Relaxed crystal structures

Ag3PTe4 (I-42m), no spin, relaxed in r2SCAN+rVV10:
{"group": "I-42m", "cell": {"a": 6.319, "c": 12.051}, "sites": [["Ag", "2a", 0, 0, 0], ["Ag", "4d", 0, 0.5, 0.25], ["P", "2b", 0, 0, 0.5], ["Te", "8i", 0.2287, 0.2287, 0.38]]}

Ag2CdSiTe4 (I-42m), no spin, relaxed in r2SCAN+rVV10:
{"group": "I-42m", "cell": {"a": 6.277, "c": 12.59}, "sites": [["Cd", "2a", 0, 0, 0], ["Ag", "4d", 0, 0.5, 0.25], ["Si", "2b", 0, 0, 0.5], ["Te", "8i", 0.2277, 0.2277, 0.3785]]}

Ag2CdAlTe4 (I-42m), no spin, relaxed in r2SCAN+rVV10:
{"group": "I-42m", "cell": {"a": 6.195, "c": 13.081}, "sites": [["Cd", "2a", 0, 0, 0], ["Ag", "4d", 0, 0.5, 0.25], ["Al", "2b", 0, 0, 0.5], ["Te", "8i", 0.2366, 0.2366, 0.3769]]}

TlCuTe (P-6m2), relaxed in r2SCAN+rVV10:
{"group": "P-6m2", "cell": {"a": 4.373, "c": 4.949}, "sites": [["Tl", "1a", 0, 0, 0], ["Cu", "1d", "1/3", "2/3", 0.5], ["Te", "1f", "2/3", "1/3", 0.5]]}

TlCuTe (P21/m), relaxed in r2SCAN+rVV10:
{"group": "P2_1/m", "cell": {"a": 4.467, "b": 4.398, "c": 7.974, "beta": 101.24}, "sites": [["Cu", "2e", 0.666, 0.25, -0.0056], ["Te", "2e", 0.2519, 0.25, 0.187], ["Tl", "2e", 0.2193, 0.25, 0.6499]]}

KCuTe (P21/m), no spin, relaxed in r2SCAN+rVV10:
{"group": "P2_1/m", "cell": {"a": 4.572, "b": 4.535, "c": 7.669, "beta": 90.49}, "sites": [["Cu", "2e", 0.7106, 0.25, -0.0012], ["Te", "2e", 0.2298, 0.25, 0.1904], ["K", "2e", 0.2552, 0.25, 0.6665]]}
